Relaxed structures from a DFT study of AlH3Br adsorbed on Al-terminated γ-TiAl(110)

They can include metastable forms and reference structures, such as a clean host or a free molecule. Learned potentials proposed many of the starting structures, and made any amorphous part.

A slab (Al49BrH3Ti36), relaxed in rev-vdW-DF2 with the first 48 atoms held:
89
Lattice="12.1905 0 0 -4.0635 11.2331 0 0 0 25" pbc="T T F"
Al 0 1.404 6
Al 4.064 1.404 6
Al 8.127 1.404 6
Al 0 4.212 6
Al 4.064 4.212 6
Al 8.127 4.212 6
Al 0 7.021 6
Al 4.064 7.021 6
Al 8.127 7.021 6
Al 0 9.829 6
Al 4.064 9.829 6
Al 8.127 9.829 6
Ti 2.032 0 7.404
Ti 6.095 0 7.404
Ti 10.159 0 7.404
Ti 2.032 2.808 7.404
Ti 6.095 2.808 7.404
Ti 10.159 2.808 7.404
Ti -2.032 5.617 7.404
Ti 2.032 5.617 7.404
Ti 6.095 5.617 7.404
Ti -2.032 8.425 7.404
Ti 2.032 8.425 7.404
Ti 6.095 8.425 7.404
Al 0 1.404 8.808
Al 4.064 1.404 8.808
Al 8.127 1.404 8.808
Al 0 4.212 8.808
Al 4.064 4.212 8.808
Al 8.127 4.212 8.808
Al 0 7.021 8.808
Al 4.064 7.021 8.808
Al 8.127 7.021 8.808
Al 0 9.829 8.808
Al 4.064 9.829 8.808
Al 8.127 9.829 8.808
Ti 2.032 0 10.212
Ti 6.095 0 10.212
Ti 10.159 0 10.212
Ti 2.032 2.808 10.212
Ti 6.095 2.808 10.212
Ti 10.159 2.808 10.212
Ti -2.032 5.617 10.212
Ti 2.032 5.617 10.212
Ti 6.095 5.617 10.212
Ti -2.032 8.425 10.212
Ti 2.032 8.425 10.212
Ti 6.095 8.425 10.212
Al 0.001 1.425 11.633
Al 4.069 1.407 11.633
Al 8.121 1.381 11.625
Al 0.01 4.223 11.645
Al 4.063 4.236 11.648
Al 8.123 4.191 11.605
Al 8.136 7.022 11.601
Al 0.007 9.819 11.64
Al 4.057 9.799 11.65
Al 8.129 9.856 11.609
Al -0.006 7.018 11.67
Al 4.055 7.021 11.668
Ti 2.014 0.046 13.035
Ti 2.064 2.837 13.035
Ti 6.113 2.791 13.021
Ti 10.108 2.784 13.037
Ti 6.185 5.614 13.016
Ti 10.098 5.573 13.014
Ti 6.196 8.434 13.024
Ti -2.084 8.47 13.01
Ti 2.04 11.199 13.026
Ti 6.102 11.232 13.031
Ti 1.976 8.393 13.247
Ti 1.992 5.641 13.251
Al -0.105 4.188 14.336
Al 4.157 4.218 14.349
Al 4.14 9.809 14.345
Al -0.106 9.857 14.341
Al -0.001 1.438 14.352
Al 4.084 1.413 14.358
Al 8.113 1.359 14.363
Al 8.119 4.181 14.36
Al 4.28 7.021 14.363
Al 8.159 7.023 14.366
Al 8.137 9.871 14.357
Al -0.469 7.019 14.538
H 1.468 5.238 15
H 1.469 8.803 15
Al 1.888 7.02 15.598
H 0.184 7.017 16.13
Br 2.938 7.026 17.652

A slab (Al49BrH3Ti36), relaxed in rev-vdW-DF2 with the first 48 atoms held:
89
Lattice="12.1905 0 0 -4.0635 11.2331 0 0 0 25" pbc="T T F"
Al 0 1.404 6
Al 4.064 1.404 6
Al 8.127 1.404 6
Al 0 4.212 6
Al 4.064 4.212 6
Al 8.127 4.212 6
Al 0 7.021 6
Al 4.064 7.021 6
Al 8.127 7.021 6
Al 0 9.829 6
Al 4.064 9.829 6
Al 8.127 9.829 6
Ti 2.032 0 7.404
Ti 6.095 0 7.404
Ti 10.159 0 7.404
Ti 2.032 2.808 7.404
Ti 6.095 2.808 7.404
Ti 10.159 2.808 7.404
Ti -2.032 5.617 7.404
Ti 2.032 5.617 7.404
Ti 6.095 5.617 7.404
Ti -2.032 8.425 7.404
Ti 2.032 8.425 7.404
Ti 6.095 8.425 7.404
Al 0 1.404 8.808
Al 4.064 1.404 8.808
Al 8.127 1.404 8.808
Al 0 4.212 8.808
Al 4.064 4.212 8.808
Al 8.127 4.212 8.808
Al 0 7.021 8.808
Al 4.064 7.021 8.808
Al 8.127 7.021 8.808
Al 0 9.829 8.808
Al 4.064 9.829 8.808
Al 8.127 9.829 8.808
Ti 2.032 0 10.212
Ti 6.095 0 10.212
Ti 10.159 0 10.212
Ti 2.032 2.808 10.212
Ti 6.095 2.808 10.212
Ti 10.159 2.808 10.212
Ti -2.032 5.617 10.212
Ti 2.032 5.617 10.212
Ti 6.095 5.617 10.212
Ti -2.032 8.425 10.212
Ti 2.032 8.425 10.212
Ti 6.095 8.425 10.212
Al -0.009 1.403 11.601
Al 0.003 4.234 11.605
Al 4.064 4.188 11.649
Al 8.117 4.202 11.644
Al 0.006 7.045 11.625
Al 4.057 7.017 11.633
Al 8.126 7 11.633
Al 4.057 9.838 11.64
Al 8.124 9.802 11.609
Al 4.073 1.404 11.669
Al 8.133 1.407 11.669
Al 0.007 9.861 11.651
Ti 1.94 2.81 13.018
Ti 10.218 2.853 13.012
Ti -1.981 5.642 13.037
Ti 2.012 5.633 13.022
Ti 6.064 5.588 13.034
Ti -2.038 8.428 13.032
Ti 6.111 8.378 13.035
Ti 2.024 8.459 13.025
Ti -2.134 11.225 13.026
Ti 6.146 11.188 13.008
Ti 6.156 0.033 13.248
Ti 6.139 2.784 13.251
Al 3.97 4.205 14.348
Al 8.232 4.237 14.336
Al 4.17 9.801 14.341
Al -0.075 9.852 14.345
Al -0.034 1.402 14.366
Al 3.849 1.404 14.364
Al 0.006 4.244 14.361
Al 4.043 7.011 14.358
Al 8.128 6.988 14.351
Al 0.014 7.068 14.364
Al 8.115 9.787 14.357
Al 8.598 1.405 14.54
H 6.663 3.19 14.999
H 2.6 10.856 15.001
Al 6.244 1.407 15.598
H 7.948 1.412 16.134
Br 5.186 1.399 17.648

A slab (Al49BrH3Ti36), relaxed in rev-vdW-DF2 with the first 48 atoms held:
89
Lattice="12.1905 0 0 -4.0635 11.2331 0 0 0 25" pbc="T T F"
Al 0 1.404 6
Al 4.064 1.404 6
Al 8.127 1.404 6
Al 0 4.212 6
Al 4.064 4.212 6
Al 8.127 4.212 6
Al 0 7.021 6
Al 4.064 7.021 6
Al 8.127 7.021 6
Al 0 9.829 6
Al 4.064 9.829 6
Al 8.127 9.829 6
Ti 2.032 0 7.404
Ti 6.095 0 7.404
Ti 10.159 0 7.404
Ti 2.032 2.808 7.404
Ti 6.095 2.808 7.404
Ti 10.159 2.808 7.404
Ti -2.032 5.617 7.404
Ti 2.032 5.617 7.404
Ti 6.095 5.617 7.404
Ti -2.032 8.425 7.404
Ti 2.032 8.425 7.404
Ti 6.095 8.425 7.404
Al 0 1.404 8.808
Al 4.064 1.404 8.808
Al 8.127 1.404 8.808
Al 0 4.212 8.808
Al 4.064 4.212 8.808
Al 8.127 4.212 8.808
Al 0 7.021 8.808
Al 4.064 7.021 8.808
Al 8.127 7.021 8.808
Al 0 9.829 8.808
Al 4.064 9.829 8.808
Al 8.127 9.829 8.808
Ti 2.032 0 10.212
Ti 6.095 0 10.212
Ti 10.159 0 10.212
Ti 2.032 2.808 10.212
Ti 6.095 2.808 10.212
Ti 10.159 2.808 10.212
Ti -2.032 5.617 10.212
Ti 2.032 5.617 10.212
Ti 6.095 5.617 10.212
Ti -2.032 8.425 10.212
Ti 2.032 8.425 10.212
Ti 6.095 8.425 10.212
Al 4.064 1.398 11.621
Al 8.118 1.4 11.637
Al 4.072 4.213 11.626
Al 8.12 4.212 11.628
Al -0.003 6.99 11.65
Al 4.064 7.028 11.624
Al 8.132 7.035 11.624
Al -0.009 9.808 11.625
Al 4.062 9.83 11.63
Al 8.134 9.856 11.643
Al 0.003 1.421 11.667
Al 0.002 4.206 11.673
Ti 6.077 2.791 12.995
Ti 6.101 5.644 12.959
Ti -2.037 8.414 13.045
Ti 2.021 8.395 13.034
Ti 6.111 8.464 13.021
Ti 2.006 11.202 12.99
Ti 2.08 0.018 13.073
Ti 10.124 0.036 13.092
Ti 2.122 2.817 13.109
Ti 10.081 2.817 13.118
Ti 2.109 5.588 13.106
Ti 10.092 5.594 13.092
Al 0.018 1.429 14.383
Al 0.005 4.202 14.38
Al -0.004 6.982 14.358
Al 4.107 7.044 14.352
Al 8.09 7.048 14.354
Al 0.008 9.791 14.35
Al 4.038 9.823 14.351
Al 8.135 9.861 14.359
Al 4.083 1.365 14.5
Al 8.091 1.383 14.537
Al 4.161 4.241 14.547
Al 8.071 4.255 14.505
Al 6.173 2.871 15.784
H 7.503 1.686 16.147
H 4.922 4.109 16.134
H 7.386 4.051 16.188
Br 4.659 1.334 17.056

A slab (Al49BrH3Ti36), relaxed in rev-vdW-DF2 with the first 48 atoms held:
89
Lattice="12.1905 0 0 -4.0635 11.2331 0 0 0 25" pbc="T T F"
Al 0 1.404 6
Al 4.064 1.404 6
Al 8.127 1.404 6
Al 0 4.212 6
Al 4.064 4.212 6
Al 8.127 4.212 6
Al 0 7.021 6
Al 4.064 7.021 6
Al 8.127 7.021 6
Al 0 9.829 6
Al 4.064 9.829 6
Al 8.127 9.829 6
Ti 2.032 0 7.404
Ti 6.095 0 7.404
Ti 10.159 0 7.404
Ti 2.032 2.808 7.404
Ti 6.095 2.808 7.404
Ti 10.159 2.808 7.404
Ti -2.032 5.617 7.404
Ti 2.032 5.617 7.404
Ti 6.095 5.617 7.404
Ti -2.032 8.425 7.404
Ti 2.032 8.425 7.404
Ti 6.095 8.425 7.404
Al 0 1.404 8.808
Al 4.064 1.404 8.808
Al 8.127 1.404 8.808
Al 0 4.212 8.808
Al 4.064 4.212 8.808
Al 8.127 4.212 8.808
Al 0 7.021 8.808
Al 4.064 7.021 8.808
Al 8.127 7.021 8.808
Al 0 9.829 8.808
Al 4.064 9.829 8.808
Al 8.127 9.829 8.808
Ti 2.032 0 10.212
Ti 6.095 0 10.212
Ti 10.159 0 10.212
Ti 2.032 2.808 10.212
Ti 6.095 2.808 10.212
Ti 10.159 2.808 10.212
Ti -2.032 5.617 10.212
Ti 2.032 5.617 10.212
Ti 6.095 5.617 10.212
Ti -2.032 8.425 10.212
Ti 2.032 8.425 10.212
Ti 6.095 8.425 10.212
Al 0 1.387 11.632
Al 4.074 1.437 11.628
Al 8.119 1.388 11.635
Al -0.008 4.184 11.606
Al 8.117 4.212 11.636
Al -0.018 7.019 11.595
Al 8.133 7.022 11.646
Al 8.118 9.826 11.639
Al -0.001 9.856 11.603
Al 4.08 4.257 11.661
Al 4.079 7.022 11.674
Al 4.069 9.791 11.66
Ti 2.082 0.045 13.028
Ti 6.069 0.002 13.033
Ti 10.163 2.746 13.026
Ti 2.027 2.835 13.038
Ti 6.102 2.848 13.036
Ti -2.006 5.565 12.977
Ti 1.895 5.617 13.039
Ti 1.901 8.421 13.033
Ti -1.997 8.476 12.981
Ti 6.078 11.184 13.042
Ti 6.228 5.666 13.326
Ti 6.22 8.381 13.326
Al 0.005 1.385 14.35
Al 4.001 4.258 14.344
Al 3.848 7.023 14.33
Al 3.978 9.795 14.344
Al 8.255 9.882 14.348
Al 8.114 1.37 14.361
Al 4.077 1.462 14.366
Al -0.044 4.174 14.357
Al 8.247 4.156 14.354
Al -0.087 7.018 14.368
Al -0.026 9.861 14.363
Al 8.583 7.022 14.518
H 6.599 5.289 15.109
H 6.599 8.76 15.107
Al 6.121 7.025 15.728
H 5.132 7.027 16.988
Br 8.337 7.022 17.013

A slab (Al49BrH3Ti36), relaxed in rev-vdW-DF2 with the first 48 atoms held:
89
Lattice="12.1905 0 0 -4.0635 11.2331 0 0 0 25" pbc="T T F"
Al 0 1.404 6
Al 4.064 1.404 6
Al 8.127 1.404 6
Al 0 4.212 6
Al 4.064 4.212 6
Al 8.127 4.212 6
Al 0 7.021 6
Al 4.064 7.021 6
Al 8.127 7.021 6
Al 0 9.829 6
Al 4.064 9.829 6
Al 8.127 9.829 6
Ti 2.032 0 7.404
Ti 6.095 0 7.404
Ti 10.159 0 7.404
Ti 2.032 2.808 7.404
Ti 6.095 2.808 7.404
Ti 10.159 2.808 7.404
Ti -2.032 5.617 7.404
Ti 2.032 5.617 7.404
Ti 6.095 5.617 7.404
Ti -2.032 8.425 7.404
Ti 2.032 8.425 7.404
Ti 6.095 8.425 7.404
Al 0 1.404 8.808
Al 4.064 1.404 8.808
Al 8.127 1.404 8.808
Al 0 4.212 8.808
Al 4.064 4.212 8.808
Al 8.127 4.212 8.808
Al 0 7.021 8.808
Al 4.064 7.021 8.808
Al 8.127 7.021 8.808
Al 0 9.829 8.808
Al 4.064 9.829 8.808
Al 8.127 9.829 8.808
Ti 2.032 0 10.212
Ti 6.095 0 10.212
Ti 10.159 0 10.212
Ti 2.032 2.808 10.212
Ti 6.095 2.808 10.212
Ti 10.159 2.808 10.212
Ti -2.032 5.617 10.212
Ti 2.032 5.617 10.212
Ti 6.095 5.617 10.212
Ti -2.032 8.425 10.212
Ti 2.032 8.425 10.212
Ti 6.095 8.425 10.212
Al -0.002 1.399 11.645
Al 4.081 1.409 11.635
Al 8.114 1.403 11.622
Al -0.006 4.204 11.635
Al 4.073 4.213 11.636
Al 8.125 4.22 11.631
Al -0.008 7.016 11.634
Al 4.065 7.015 11.632
Al 8.128 7.037 11.641
Al 0.008 9.826 11.635
Al 4.061 9.822 11.636
Al 8.12 9.843 11.65
Ti 2.065 2.801 13.049
Ti 10.119 2.801 13.016
Ti -2.032 5.619 13.046
Ti 2.014 5.597 13.041
Ti 6.107 5.633 13.04
Ti 2.02 8.401 13.04
Ti 2.087 0.004 13.054
Ti 6.119 0.003 13.051
Ti 10.088 0.011 13.117
Ti 6.131 2.811 13.066
Ti -2.035 8.448 13.071
Ti 6.1 8.441 13.057
H 9.88 1.439 14.282
Al 4.057 6.99 14.342
Al 0.088 1.41 14.35
Al 4.102 1.409 14.375
Al -0.019 4.18 14.353
Al 4.079 4.214 14.356
Al 8.128 4.232 14.37
Al -0.002 7.011 14.365
Al 8.126 7.043 14.377
Al 0.031 9.829 14.374
Al 8.138 9.879 14.397
Al 3.891 9.743 14.484
Al 7.987 1.431 14.595
Al 5.695 10.973 15.826
H 8.673 1.099 16.208
H 4.362 9.901 16.185
Br 7.203 10.739 17.577

A slab (Al49BrH3Ti36), relaxed in rev-vdW-DF2 with the first 48 atoms held:
89
Lattice="12.1905 0 0 -4.0635 11.2331 0 0 0 25" pbc="T T F"
Al 0 1.404 6
Al 4.064 1.404 6
Al 8.127 1.404 6
Al 0 4.212 6
Al 4.064 4.212 6
Al 8.127 4.212 6
Al 0 7.021 6
Al 4.064 7.021 6
Al 8.127 7.021 6
Al 0 9.829 6
Al 4.064 9.829 6
Al 8.127 9.829 6
Ti 2.032 0 7.404
Ti 6.095 0 7.404
Ti 10.159 0 7.404
Ti 2.032 2.808 7.404
Ti 6.095 2.808 7.404
Ti 10.159 2.808 7.404
Ti -2.032 5.617 7.404
Ti 2.032 5.617 7.404
Ti 6.095 5.617 7.404
Ti -2.032 8.425 7.404
Ti 2.032 8.425 7.404
Ti 6.095 8.425 7.404
Al 0 1.404 8.808
Al 4.064 1.404 8.808
Al 8.127 1.404 8.808
Al 0 4.212 8.808
Al 4.064 4.212 8.808
Al 8.127 4.212 8.808
Al 0 7.021 8.808
Al 4.064 7.021 8.808
Al 8.127 7.021 8.808
Al 0 9.829 8.808
Al 4.064 9.829 8.808
Al 8.127 9.829 8.808
Ti 2.032 0 10.212
Ti 6.095 0 10.212
Ti 10.159 0 10.212
Ti 2.032 2.808 10.212
Ti 6.095 2.808 10.212
Ti 10.159 2.808 10.212
Ti -2.032 5.617 10.212
Ti 2.032 5.617 10.212
Ti 6.095 5.617 10.212
Ti -2.032 8.425 10.212
Ti 2.032 8.425 10.212
Ti 6.095 8.425 10.212
Al -0.004 1.385 11.642
Al 4.065 1.405 11.633
Al 8.129 1.406 11.63
Al -0.005 4.203 11.634
Al 4.062 4.208 11.634
Al 8.134 4.226 11.633
Al 0.003 7.014 11.625
Al 4.059 7.013 11.624
Al 0.005 9.837 11.631
Al 4.061 9.834 11.627
Al 8.129 7.04 11.652
Al 8.126 9.814 11.664
Ti 6.112 2.829 13.013
Ti 10.162 2.798 13.046
Ti 2.024 5.594 13.028
Ti 6.1 5.631 13.047
Ti 2.036 8.418 12.975
Ti 6.103 0.016 13.064
Ti 2.011 2.785 13.051
Ti -2.03 5.631 13.05
Ti -1.938 8.435 13.103
Ti 5.997 8.434 13.099
Ti -2.002 11.207 13.077
Ti 6.056 11.205 13.074
H 2.072 9.813 14.237
Al 4.05 1.421 14.344
Al 8.149 1.421 14.349
Al -0.009 1.369 14.362
Al -0.002 4.198 14.359
Al 4.064 4.198 14.35
Al 8.128 4.225 14.362
Al 0.042 7.001 14.366
Al 4.019 6.994 14.367
Al 8.128 7.05 14.357
Al 8.122 9.808 14.365
Al -0.099 9.822 14.607
Al 4.163 9.815 14.615
Al 2.031 11.117 15.813
H 0.74 9.937 16.154
H 3.334 9.954 16.169
Br 6.068 1.297 17.638
